Relaxed structures: Mg4VN4

The amount of C in Mg4VN4 was varied, by putting it in place of one N atom in cells of 36, 18 and 9 atoms. In each cell the atoms and the lattice relaxed.

Mg4VN4 (P-43m), spin-polarized, relaxed in r2SCAN+rVV10 (VASP):
{"group": "P-43m", "cell": {"a": 4.774}, "sites": [["Mg", "1a", 0, 0, 0], ["Mg", "3d", 0, 0, 0.5], ["N", "4e", 0.2559, 0.2559, 0.2559], ["V", "1b", 0.5, 0.5, 0.5]]}

C substituting for N in Mg4VN4 (P-43m), 6.25% C, spin-polarized, relaxed in PBEsol (VASP):
{"group": "R3m", "cell": {"a": 13.507, "c": 8.305}, "sites": [["C", "3a", 0, 0, 0.7171], ["Mg", "3a", 0, 0, 0.0001], ["Mg", "9b", 0.0002, 0.5001, 0.9986], ["Mg", "9b", 0.0839, 0.1678, 0.1641], ["Mg", "9b", 0.1694, 0.0847, 0.8364], ["Mg", "18c", 0.0016, 0.2488, 0.5032], ["N", "9b", 0.0809, 0.1618, 0.4152], ["N", "9b", 0.1675, 0.335, 0.0748], ["N", "9b", 0.173, 0.0865, 0.0871], ["N", "18c", 0.0066, 0.2546, 0.7558], ["V", "3a", 0, 0, 0.4931], ["V", "9b", 0.1669, 0.3337, 0.8357]]}

C substituting for N in Mg4VN4 (P-43m), 12.5% C, spin-polarized, relaxed in PBEsol (VASP):
18
Lattice="4.8026 0.0279 4.8026 0.0279 4.8026 4.8026 0 -4.7747 4.7747" pbc="T T T"
N 1.246 -1.248 3.527
Mg 0.006 -4.768 4.781
Mg 0.025 0.025 4.8
Mg 2.41 -0.009 4.765
N 3.574 -1.201 6.032
N 1.245 1.245 6.02
C 1.362 -3.413 6.137
V 2.431 -2.344 7.205
Mg 4.785 0.01 7.208
V 2.406 2.406 7.181
N 3.574 -3.518 8.348
N 1.257 -1.201 8.348
N 3.555 1.274 8.33
Mg 4.785 -2.341 9.56
Mg 2.434 0.01 9.56
Mg 4.793 2.437 9.568
N 3.555 -1.22 10.823
Mg 4.793 0.018 11.987

C substituting for N in Mg4VN4 (P-43m), 25% C, spin-polarized, relaxed in PBEsol (VASP):
9
Lattice="4.8028 0.0234 0.0234 0.0234 4.8028 0.0234 0.0234 0.0234 4.8028" pbc="T T T"
Mg 0.022 0.022 0.022
N 3.575 3.575 1.267
C 1.358 1.358 1.358
V 2.429 2.429 2.429
Mg 4.778 4.778 2.466
N 3.575 1.267 3.575
N 1.267 3.575 3.575
Mg 4.778 2.466 4.778
Mg 2.466 4.778 4.778

C substituting for N in Mg4VN4 (P-43m), 25% C, spin-polarized, relaxed in r2SCAN+rVV10 (VASP):
9
Lattice="4.7948 0.0147 0.0147 0.0147 4.7948 0.0147 0.0147 0.0147 4.7948" pbc="T T T"
Mg 0.017 0.017 0.017
N 3.571 3.571 1.239
C 1.346 1.346 1.346
V 2.413 2.413 2.413
Mg 4.761 4.761 2.444
N 3.571 1.239 3.571
N 1.239 3.571 3.571
Mg 4.761 2.444 4.761
Mg 2.444 4.761 4.761
